Relaxed structures: P63/mmc Li3As(0001) on P63mc CdS(11-20)

6 cells of Li3As(0001) on 2 of CdS(11-20), with [1-100] along [1-100]; the film is strained by +3.7% and −4.5% in the plane and +0.3% along its normal. The learned potential PET-MAD placed the film on the substrate, for up to three pairs of terminations. DFT then relaxed up to 6 Å on each side of the interface, with the rest of the substrate held and the rest of the film rigid, and the same atoms of each slab alone.

The interface (36 As, 36 Cd, 108 Li and 36 S atoms), relaxed in r2SCAN+rVV10:
216
Lattice="0 7.1867 0 -13.5215 0 0 0 0 53.76" pbc="T T F"
S -12.779 2.268 6.913
S -6.018 2.268 6.913
S -9.399 4.918 6.918
S -2.638 4.918 6.918
Cd -10.474 2.802 7.532
Cd -3.713 2.802 7.532
Cd -7.093 4.382 7.532
Cd -0.332 4.382 7.532
Cd -6.769 1.165 9.035
Cd -0.008 1.165 9.035
Cd -10.15 6.02 9.038
Cd -3.39 6.02 9.038
S -9.335 1.238 9.135
S -2.574 1.238 9.135
S -12.716 5.948 9.135
S -5.955 5.948 9.135
S -12.713 2.373 11.156
Cd -10.165 2.417 11.228
S -5.952 2.373 11.156
Cd -3.404 2.417 11.228
S -9.332 4.813 11.158
Cd -6.784 4.767 11.228
S -2.571 4.813 11.158
Cd -0.023 4.767 11.228
Cd -13.519 1.198 13.254
S -9.299 1.198 13.254
Cd -6.758 1.198 13.254
S -2.538 1.198 13.254
S -12.679 5.989 13.254
Cd -10.138 5.989 13.254
S -5.918 5.989 13.254
Cd -3.378 5.989 13.254
S -12.679 2.396 15.329
Cd -10.138 2.396 15.329
S -5.918 2.396 15.329
Cd -3.378 2.396 15.329
Cd -13.519 4.791 15.329
S -9.299 4.791 15.329
Cd -6.758 4.791 15.329
S -2.538 4.791 15.329
Cd -13.519 1.198 17.403
S -9.299 1.198 17.403
Cd -6.758 1.198 17.403
S -2.538 1.198 17.403
S -12.679 5.989 17.403
Cd -10.138 5.989 17.403
S -5.918 5.989 17.403
Cd -3.378 5.989 17.403
S -5.704 2.515 19.285
Cd -10.26 2.385 19.443
S -9.28 4.73 19.389
S -2.448 4.732 19.355
S -12.782 2.341 19.516
Cd -6.748 4.812 19.524
Cd -3.166 2.306 19.634
Cd -13.436 4.819 19.559
Cd -6.773 1.185 21.047
Cd -3.454 6.01 21.239
Cd -10.149 6.035 21.315
S -9.262 1.254 21.437
Cd -13.49 1.009 21.574
S -5.937 6.024 21.6
S -12.661 5.771 21.79
S -2.554 1.139 21.87
S -2.442 4.521 23.059
S -6.448 2.279 23.349
S -12.024 2.028 23.387
S -9.163 5.338 23.514
Cd -9.252 2.661 23.671
Cd -0.039 4.018 23.756
Cd -4.015 2.685 23.925
Li -2.447 6.79 23.9
Cd -6.914 6.914 23.918
Li -10.912 7.089 23.99
Li -7.05 4.252 24.834
Li -13.43 0.928 25.133
Li -10.984 4.551 25.074
Li -2.281 4.467 25.382
Li -6.676 1.895 25.902
Li -11.273 1.987 26.025
Li -9.03 5.705 26.028
Li -4.482 5.678 26.151
As -9.027 3.136 26.338
As -0.06 3.235 26.414
As -2.167 6.794 26.395
Li -2.259 1.99 26.482
As -4.432 3.221 26.481
Li -13.506 5.63 26.506
As -6.729 6.65 26.472
As -11.352 6.75 26.466
Li -9.053 0.781 27.422
Li -4.525 0.797 27.461
Li -6.746 4.309 27.556
Li -11.26 4.393 27.639
Li -13.44 0.795 27.679
Li -2.277 4.453 27.752
Li -9.03 3.147 28.96
Li -4.484 3.172 29.014
Li -0.01 3.258 29.012
Li -11.235 6.804 28.987
Li -6.776 6.805 28.999
Li -2.26 6.862 28.971
As -9.014 0.87 30.247
As -4.507 0.87 30.247
As 0 0.87 30.247
Li -11.268 2.03 30.246
Li -6.761 2.03 30.246
Li -2.254 2.03 30.246
As -11.268 4.463 30.247
As -6.761 4.463 30.247
As -2.254 4.463 30.247
Li -9.015 5.623 30.246
Li -4.507 5.623 30.246
Li 0 5.623 30.246
Li -9.014 3.214 31.538
Li -4.507 3.214 31.538
Li 0 3.214 31.538
Li -11.268 6.807 31.538
Li -6.76 6.807 31.538
Li -2.253 6.807 31.538
Li -9.014 0.804 32.843
Li -4.507 0.804 32.843
Li 0 0.804 32.843
Li -11.268 4.398 32.843
Li -6.761 4.398 32.843
Li -2.253 4.398 32.843
Li -11.268 1.988 34.134
Li -6.761 1.988 34.134
Li -2.253 1.988 34.134
As -9.014 3.148 34.134
As -4.507 3.148 34.134
As 0 3.148 34.134
Li -9.014 5.581 34.134
Li -4.507 5.581 34.134
Li 0 5.581 34.134
As -11.268 6.742 34.134
As -6.761 6.742 34.134
As -2.253 6.742 34.134
Li -9.014 0.804 35.425
Li -4.507 0.804 35.425
Li 0 0.804 35.425
Li -11.268 4.397 35.425
Li -6.761 4.397 35.425
Li -2.253 4.397 35.425
Li -9.014 3.213 36.73
Li -4.507 3.213 36.73
Li 0 3.213 36.73
Li -11.268 6.806 36.73
Li -6.761 6.806 36.73
Li -2.253 6.806 36.73
As -9.014 0.87 38.021
As -4.507 0.87 38.021
As 0 0.87 38.021
Li -11.268 2.03 38.02
Li -6.761 2.03 38.02
Li -2.254 2.03 38.02
As -11.268 4.463 38.021
As -6.761 4.463 38.021
As -2.254 4.463 38.021
Li -9.015 5.623 38.02
Li -4.507 5.623 38.02
Li 0 5.623 38.02
Li -9.014 3.214 39.312
Li -4.507 3.214 39.312
Li 0 3.214 39.312
Li -11.268 6.807 39.312
Li -6.76 6.807 39.312
Li -2.253 6.807 39.312
Li -9.014 0.804 40.617
Li -4.507 0.804 40.617
Li 0 0.804 40.617
Li -11.268 4.398 40.617
Li -6.761 4.398 40.617
Li -2.253 4.398 40.617
Li -11.268 1.988 41.908
Li -6.761 1.988 41.908
Li -2.253 1.988 41.908
As -9.014 3.148 41.908
As -4.507 3.148 41.908
As 0 3.148 41.908
Li -9.014 5.581 41.908
Li -4.507 5.581 41.908
Li 0 5.581 41.908
As -11.268 6.742 41.908
As -6.761 6.742 41.908
As -2.253 6.742 41.908
Li -9.02 0.814 43.193
Li -4.513 0.814 43.193
Li -0.006 0.814 43.193
Li -11.274 4.407 43.193
Li -6.767 4.407 43.193
Li -2.26 4.407 43.193
Li -9.02 3.228 44.451
Li -4.513 3.228 44.451
Li -0.005 3.228 44.451
Li -11.273 6.821 44.451
Li -6.766 6.821 44.451
Li -2.259 6.821 44.451
Li -11.27 2.071 45.683
Li -6.763 2.071 45.683
Li -2.256 2.071 45.683
Li -9.016 5.664 45.683
Li -4.509 5.664 45.683
Li -0.002 5.664 45.683
As -9.014 0.902 45.798
As -4.507 0.902 45.798
As 0 0.902 45.798
As -11.268 4.496 45.798
As -6.761 4.496 45.798
As -2.254 4.496 45.798
Li -9.015 3.238 46.953
Li -4.507 3.238 46.953
Li 0 3.238 46.953
Li -11.268 6.831 46.953
Li -6.761 6.831 46.953
Li -2.254 6.831 46.953

The strained slab of P63/mmc Li3As(0001) alone (36 As and 108 Li atoms), relaxed in r2SCAN+rVV10:
144
Lattice="0 7.1867 0 -13.5215 0 0 0 0 35.84" pbc="T T F"
Li -9.038 0.783 7.044
Li -4.531 0.783 7.044
Li -0.023 0.783 7.044
Li -11.291 4.376 7.044
Li -6.784 4.376 7.044
Li -2.277 4.376 7.044
As -9.035 3.117 8.197
As -4.527 3.117 8.197
As -0.02 3.117 8.197
As -11.288 6.71 8.197
As -6.781 6.71 8.197
As -2.274 6.71 8.197
Li -11.288 1.95 8.313
Li -6.78 1.95 8.313
Li -2.273 1.95 8.313
Li -9.034 5.544 8.313
Li -4.527 5.544 8.313
Li -0.02 5.544 8.313
Li -9.033 0.793 9.545
Li -4.526 0.793 9.545
Li -0.019 0.793 9.545
Li -11.287 4.386 9.545
Li -6.78 4.386 9.545
Li -2.272 4.386 9.545
Li -9.034 3.21 10.803
Li -4.527 3.21 10.803
Li -0.02 3.21 10.803
Li -11.288 6.803 10.803
Li -6.781 6.803 10.803
Li -2.274 6.803 10.803
As -9.036 0.877 12.089
As -4.529 0.877 12.089
As -0.022 0.877 12.089
Li -11.29 2.038 12.089
Li -6.783 2.038 12.089
Li -2.276 2.038 12.089
As -11.29 4.47 12.089
As -6.783 4.47 12.089
As -2.276 4.47 12.089
Li -9.037 5.631 12.089
Li -4.529 5.631 12.089
Li -0.022 5.631 12.089
Li -9.036 3.221 13.38
Li -4.529 3.221 13.38
Li -0.022 3.221 13.38
Li -11.289 6.815 13.38
Li -6.782 6.815 13.38
Li -2.275 6.815 13.38
Li -9.036 0.812 14.685
Li -4.529 0.812 14.685
Li -0.022 0.812 14.685
Li -11.29 4.405 14.685
Li -6.782 4.405 14.685
Li -2.275 4.405 14.685
Li -11.29 1.995 15.976
Li -6.782 1.995 15.976
Li -2.275 1.995 15.976
As -9.036 3.156 15.977
As -4.529 3.156 15.977
As -0.022 3.156 15.977
Li -9.036 5.588 15.976
Li -4.529 5.588 15.976
Li -0.022 5.588 15.976
As -11.29 6.749 15.977
As -6.783 6.749 15.977
As -2.275 6.749 15.977
Li -9.036 0.811 17.267
Li -4.529 0.811 17.267
Li -0.022 0.811 17.267
Li -11.29 4.404 17.267
Li -6.782 4.404 17.267
Li -2.275 4.404 17.267
Li -9.036 3.22 18.572
Li -4.529 3.22 18.572
Li -0.022 3.22 18.572
Li -11.29 6.814 18.572
Li -6.783 6.814 18.572
Li -2.275 6.814 18.572
As -9.036 0.877 19.863
As -4.529 0.877 19.863
As -0.022 0.877 19.863
Li -11.29 2.038 19.863
Li -6.783 2.038 19.863
Li -2.276 2.038 19.863
As -11.29 4.47 19.863
As -6.783 4.47 19.863
As -2.276 4.47 19.863
Li -9.037 5.631 19.863
Li -4.529 5.631 19.863
Li -0.022 5.631 19.863
Li -9.036 3.221 21.155
Li -4.529 3.221 21.155
Li -0.022 3.221 21.155
Li -11.289 6.815 21.155
Li -6.782 6.815 21.155
Li -2.275 6.815 21.155
Li -9.036 0.812 22.46
Li -4.529 0.812 22.46
Li -0.022 0.812 22.46
Li -11.29 4.405 22.46
Li -6.782 4.405 22.46
Li -2.275 4.405 22.46
Li -11.29 1.995 23.75
Li -6.782 1.995 23.75
Li -2.275 1.995 23.75
As -9.036 3.156 23.751
As -4.529 3.156 23.751
As -0.022 3.156 23.751
Li -9.036 5.588 23.75
Li -4.529 5.588 23.75
Li -0.022 5.588 23.75
As -11.29 6.749 23.751
As -6.783 6.749 23.751
As -2.275 6.749 23.751
Li -9.042 0.821 25.036
Li -4.535 0.821 25.036
Li -0.028 0.821 25.036
Li -11.296 4.414 25.036
Li -6.789 4.414 25.036
Li -2.282 4.414 25.036
Li -9.042 3.235 26.294
Li -4.535 3.235 26.294
Li -0.027 3.235 26.294
Li -11.295 6.828 26.294
Li -6.788 6.828 26.294
Li -2.281 6.828 26.294
Li -11.292 2.078 27.526
Li -6.785 2.078 27.526
Li -2.278 2.078 27.526
Li -9.038 5.671 27.526
Li -4.531 5.671 27.526
Li -0.024 5.671 27.526
As -9.036 0.91 27.641
As -4.529 0.91 27.641
As -0.022 0.91 27.641
As -11.29 4.503 27.641
As -6.783 4.503 27.641
As -2.276 4.503 27.641
Li -9.037 3.245 28.796
Li -4.529 3.245 28.796
Li -0.022 3.245 28.796
Li -11.29 6.839 28.796
Li -6.783 6.839 28.796
Li -2.276 6.839 28.796
